Relaxed structures: BaTi2Nb2O6

One point defect at a time was put into BaTi2Nb2O6: O vacancy (3-fold site); Nb vacancy. The perfect cell has 33 atoms. Its lattice was held, and the atoms relaxed.

BaTi2Nb2O6 (P4/mmm), relaxed in r2SCAN:
{"group": "P4/mmm", "cell": {"a": 4.106, "c": 8.195}, "sites": [["Ba", "1a", 0, 0, 0], ["Nb", "2e", 0, 0.5, 0.5], ["O", "1b", 0, 0, 0.5], ["O", "1c", 0.5, 0.5, 0], ["O", "4i", 0, 0.5, 0.2437], ["Ti", "2h", 0.5, 0.5, 0.2383]]}

BaTi2Nb2O6 (P4/mmm), relaxed in PBEsol:
{"group": "P4/mmm", "cell": {"a": 4.085, "c": 8.123}, "sites": [["Ba", "1a", 0, 0, 0], ["Nb", "2e", 0, 0.5, 0.5], ["O", "1b", 0, 0, 0.5], ["O", "1c", 0.5, 0.5, 0], ["O", "4i", 0, 0.5, 0.243], ["Ti", "2h", 0.5, 0.5, 0.2385]]}

BaTi2Nb2O6 (P4/mmm), relaxed in r2SCAN+D3(BJ):
{"group": "P4/mmm", "cell": {"a": 4.093, "c": 8.162}, "sites": [["Ba", "1a", 0, 0, 0], ["Nb", "2e", 0, 0.5, 0.5], ["O", "1b", 0, 0, 0.5], ["O", "1c", 0.5, 0.5, 0], ["O", "4i", 0, 0.5, 0.2431], ["Ti", "2h", 0.5, 0.5, 0.2383]]}

BaTi2Nb2O6 (P4/mmm), relaxed in HSE06:
{"group": "P4/mmm", "cell": {"a": 4.078, "c": 8.185}, "sites": [["Ba", "1a", 0, 0, 0], ["Nb", "2e", 0, 0.5, 0.5], ["O", "1b", 0, 0, 0.5], ["O", "1c", 0.5, 0.5, 0], ["O", "4i", 0, 0.5, 0.2436], ["Ti", "2h", 0.5, 0.5, 0.2384]]}

BaTi2Nb2O6 (P4/mmm), relaxed in HSEsol:
{"group": "P4/mmm", "cell": {"a": 4.049, "c": 8.118}, "sites": [["Ba", "1a", 0, 0, 0], ["Nb", "2e", 0, 0.5, 0.5], ["O", "1b", 0, 0, 0.5], ["O", "1c", 0.5, 0.5, 0], ["O", "4i", 0, 0.5, 0.2428], ["Ti", "2h", 0.5, 0.5, 0.2381]]}

A neutral O vacancy (3-fold site) in BaTi2Nb2O6 (P4/mmm), 33-atom cell, relaxed in r2SCAN:
32
Lattice="-4.1055 -4.1055 0 0 0 -8.1947 8.211 -4.1055 0" pbc="T T T"
O 2.053 -2.053 -8.18
O 2.13 -6.156 -8.135
O 6.081 -6.16 -8.135
Ti 1.882 -6.172 -6.284
Ti 2.053 -2.053 -6.278
Ti -1.882 -2.039 -6.284
O -2.02 -4.085 -6.209
O 2.02 -4.127 -6.209
O 6.158 -4.106 -6.208
O 4.053 -2.071 -6.171
O 0.053 -2.034 -6.171
O 4.107 -8.204 -4.13
Nb 2.053 -4.17 -4.088
O 0 -4.106 -4.109
O 4.104 -4.112 -4.13
Nb 6.158 -4.106 -4.064
Nb -2.053 -4.041 -4.088
Nb 4.106 -6.158 -3.996
Nb 0.033 -2.052 -4.04
Nb 4.072 -2.054 -4.04
Ti 2.044 -6.161 -2.02
O 4.106 -6.158 -1.958
O -2.047 -4.096 -1.989
O 2.047 -4.115 -1.989
O 6.158 -4.106 -1.978
Ti 2.053 -2.053 -2.004
O 4.094 -2.064 -1.955
Ti -2.044 -2.05 -2.02
O 0.011 -2.041 -1.955
Ba -4.083 -4.099 -0.063
Ba 0 -4.106 -0.071
Ba 4.083 -4.112 -0.063

A neutral O vacancy (3-fold site) in BaTi2Nb2O6 (P4/mmm), 33-atom cell, relaxed in PBEsol:
32
Lattice="-4.0848 -4.0848 0 0 0 -8.1227 8.1695 -4.0848 0" pbc="T T T"
O 2.117 -6.124 -8.074
O 6.053 -6.13 -8.074
O 2.042 -2.042 -8.114
Ti 1.88 -6.138 -6.22
O -2.015 -4.064 -6.162
O 2.015 -4.106 -6.162
O 6.127 -4.085 -6.164
Ti -1.88 -2.032 -6.22
Ti 2.042 -2.042 -6.209
O 4.04 -2.058 -6.127
O 0.045 -2.026 -6.127
O 4.086 -8.161 -4.09
O 0 -4.085 -4.069
Nb 2.044 -4.143 -4.057
O 4.084 -4.093 -4.09
Nb -2.044 -4.027 -4.057
Nb 4.085 -6.127 -3.958
Nb 6.127 -4.085 -4.039
Nb 0.027 -2.04 -4.013
Nb 4.057 -2.045 -4.013
Ti 2.033 -6.131 -1.99
O -2.037 -4.076 -1.97
O 2.037 -4.093 -1.97
O 6.127 -4.085 -1.96
Ti -2.033 -2.039 -1.99
Ti 2.042 -2.042 -1.976
O 4.085 -6.127 -1.933
O 4.075 -2.051 -1.936
O 0.01 -2.033 -1.936
Ba -4.062 -4.083 -0.058
Ba 0 -4.085 -0.062
Ba 4.062 -4.086 -0.058

A neutral O vacancy (3-fold site) in BaTi2Nb2O6 (P4/mmm), 33-atom cell, relaxed in r2SCAN+D3(BJ):
32
Lattice="-4.0926 -4.0926 0 0 0 -8.162 8.1852 -4.0926 0" pbc="T T T"
O 2.129 -6.137 -8.106
O 6.056 -6.141 -8.106
O 2.046 -2.046 -8.148
Ti 1.886 -6.151 -6.258
Ti -1.886 -2.035 -6.258
Ti 2.046 -2.046 -6.251
O -2.017 -4.073 -6.189
O 2.017 -4.112 -6.189
O 6.139 -4.093 -6.189
O 4.044 -2.063 -6.151
O 0.049 -2.03 -6.151
O 4.094 -8.18 -4.116
Nb 2.047 -4.153 -4.071
O 0 -4.093 -4.094
O 4.091 -4.098 -4.116
Nb 6.139 -4.093 -4.051
Nb -2.047 -4.033 -4.071
Nb 4.093 -6.139 -3.991
Nb 0.032 -2.046 -4.025
Nb 4.06 -2.047 -4.025
Ti 2.041 -6.142 -2.009
O -2.041 -4.084 -1.976
O 2.041 -4.102 -1.976
O 6.139 -4.093 -1.966
Ti -2.041 -2.043 -2.009
Ti 2.046 -2.046 -1.993
O 4.093 -6.139 -1.95
O 4.083 -2.057 -1.942
O 0.009 -2.035 -1.942
Ba -4.072 -4.088 -0.057
Ba 0 -4.093 -0.065
Ba 4.072 -4.098 -0.057

A neutral O vacancy (3-fold site) in BaTi2Nb2O6 (P4/mmm), 33-atom cell, relaxed in HSE06:
32
Lattice="-4.0779 -4.0779 0 0 0 -8.1847 8.1558 -4.0779 0" pbc="T T T"
O 2.039 -2.039 -8.155
O 2.113 -6.118 -8.114
O 6.043 -6.115 -8.114
Ti 1.877 -6.125 -6.291
Ti -1.877 -2.031 -6.291
Ti 2.039 -2.039 -6.298
O -2.007 -4.058 -6.193
O 2.007 -4.097 -6.193
O 6.117 -4.078 -6.191
O 4.019 -2.056 -6.154
O 0.059 -2.022 -6.154
O 4.079 -8.152 -4.134
O 0 -4.078 -4.113
Nb 2.041 -4.135 -4.061
O 4.076 -4.082 -4.134
Nb -2.041 -4.021 -4.061
Nb 4.078 -6.117 -4.001
Nb 6.117 -4.078 -4.049
Nb 0.039 -2.041 -4.026
Nb 4.039 -2.037 -4.026
Ti 2.036 -6.121 -2.035
O 4.078 -6.117 -1.956
O -2.034 -4.067 -1.973
O 2.034 -4.089 -1.973
O 6.117 -4.078 -1.97
Ti -2.036 -2.035 -2.035
Ti 2.039 -2.039 -2.029
O 0.01 -2.028 -1.947
O 4.068 -2.05 -1.947
Ba -4.06 -4.067 -0.073
Ba 0 -4.078 -0.09
Ba 4.06 -4.088 -0.073

A neutral O vacancy (3-fold site) in BaTi2Nb2O6 (P4/mmm), 33-atom cell, relaxed in HSEsol:
32
Lattice="-4.0494 -4.0494 0 0 0 -8.1181 8.0988 -4.0494 0" pbc="T T T"
O 2.101 -6.075 -8.056
O 5.997 -6.073 -8.056
O 2.025 -2.025 -8.095
Ti 1.868 -6.08 -6.238
O 1.994 -4.067 -6.151
O -1.994 -4.032 -6.151
O 6.074 -4.049 -6.151
Ti -1.868 -2.019 -6.238
Ti 2.025 -2.025 -6.244
O 0.055 -2.008 -6.111
O 3.994 -2.041 -6.111
O 4.051 -8.095 -4.101
O 4.048 -4.053 -4.101
O 0 -4.049 -4.08
Nb 4.049 -6.074 -3.969
Nb 2.028 -4.106 -4.029
Nb -2.028 -3.992 -4.029
Nb 6.074 -4.049 -4.025
Nb 0.038 -2.027 -3.997
Nb 4.011 -2.023 -3.997
Ti 2.022 -6.08 -2.006
Ti 6.077 -6.068 -2.006
O 2.019 -4.061 -1.952
O -2.019 -4.038 -1.952
Ti 2.025 -2.025 -2.004
O 4.049 -6.074 -1.934
O 6.074 -4.049 -1.95
O 0.009 -2.014 -1.927
O 4.04 -2.036 -1.927
Ba 4.032 -4.057 -0.067
Ba -4.032 -4.042 -0.067
Ba 0 -4.049 -0.083

A neutral Nb vacancy in BaTi2Nb2O6 (P4/mmm), 33-atom cell, relaxed in r2SCAN:
{"group": "P2/m", "cell": {"a": 5.806, "b": 8.195, "c": 9.18, "beta": 108.43}, "sites": [["Ba", "1d", 0.5, 0, 0], ["Ba", "2m", 0.15, 0, 0.3246], ["Nb", "1f", 0, 0.5, 0.5], ["Nb", "2n", 0.1732, 0.5, 0.8286], ["Nb", "2n", 0.3262, 0.5, 0.173], ["O", "1a", 0, 0, 0], ["O", "1e", 0.5, 0.5, 0], ["O", "2k", 0, 0.2426, 0.5], ["O", "2l", 0.5, 0.2241, 0.5], ["O", "2m", 0.3262, 0, 0.6746], ["O", "2n", 0.1703, 0.5, 0.3401], ["O", "4o", 0.1705, 0.2484, 0.8356], ["O", "4o", 0.333, 0.2441, 0.1722], ["Ti", "2i", 0, 0.2419, 0], ["Ti", "4o", 0.3452, 0.2324, 0.6558]]}

A neutral Nb vacancy in BaTi2Nb2O6 (P4/mmm), 33-atom cell, relaxed in PBEsol:
{"group": "P2/m", "cell": {"a": 5.777, "b": 8.123, "c": 9.134, "beta": 108.43}, "sites": [["Ba", "1d", 0.5, 0, 0], ["Ba", "2m", 0.1509, 0, 0.325], ["Nb", "1f", 0, 0.5, 0.5], ["Nb", "2n", 0.1722, 0.5, 0.8295], ["Nb", "2n", 0.3287, 0.5, 0.1737], ["O", "1a", 0, 0, 0], ["O", "1e", 0.5, 0.5, 0], ["O", "2k", 0, 0.2422, 0.5], ["O", "2l", 0.5, 0.2246, 0.5], ["O", "2m", 0.3262, 0, 0.6744], ["O", "2n", 0.171, 0.5, 0.3397], ["O", "4o", 0.1703, 0.247, 0.8352], ["O", "4o", 0.3328, 0.2434, 0.1714], ["Ti", "2i", 0, 0.2416, 0], ["Ti", "4o", 0.3441, 0.233, 0.6561]]}

A neutral Nb vacancy in BaTi2Nb2O6 (P4/mmm), 33-atom cell, relaxed in r2SCAN+D3(BJ):
{"group": "P2/m", "cell": {"a": 5.788, "b": 8.162, "c": 9.151, "beta": 108.43}, "sites": [["Ba", "1d", 0.5, 0, 0], ["Ba", "2m", 0.1507, 0, 0.325], ["Nb", "1f", 0, 0.5, 0.5], ["Nb", "2n", 0.1726, 0.5, 0.8283], ["Nb", "2n", 0.3268, 0.5, 0.173], ["O", "1a", 0, 0, 0], ["O", "1e", 0.5, 0.5, 0], ["O", "2k", 0, 0.242, 0.5], ["O", "2l", 0.5, 0.225, 0.5], ["O", "2m", 0.3264, 0, 0.6744], ["O", "2n", 0.1718, 0.5, 0.3407], ["O", "4o", 0.1705, 0.2477, 0.8352], ["O", "4o", 0.3329, 0.2434, 0.1718], ["Ti", "2i", 0, 0.2418, 0], ["Ti", "4o", 0.3448, 0.2328, 0.656]]}

A neutral Nb vacancy in BaTi2Nb2O6 (P4/mmm), 33-atom cell, relaxed in HSE06:
{"group": "P2/m", "cell": {"a": 5.767, "b": 8.185, "c": 9.118, "beta": 108.43}, "sites": [["Ba", "1d", 0.5, 0, 0], ["Ba", "2m", 0.1487, 0, 0.3233], ["Nb", "1f", 0, 0.5, 0.5], ["Nb", "2n", 0.1731, 0.5, 0.8285], ["Nb", "2n", 0.3231, 0.5, 0.1709], ["O", "1a", 0, 0, 0], ["O", "1e", 0.5, 0.5, 0], ["O", "2k", 0, 0.2429, 0.5], ["O", "2l", 0.5, 0.2225, 0.5], ["O", "2m", 0.3238, 0, 0.6742], ["O", "2n", 0.1702, 0.5, 0.3402], ["O", "4o", 0.1715, 0.2483, 0.8348], ["O", "4o", 0.3345, 0.2437, 0.1733], ["Ti", "2i", 0, 0.2434, 0], ["Ti", "4o", 0.3456, 0.2315, 0.6565]]}
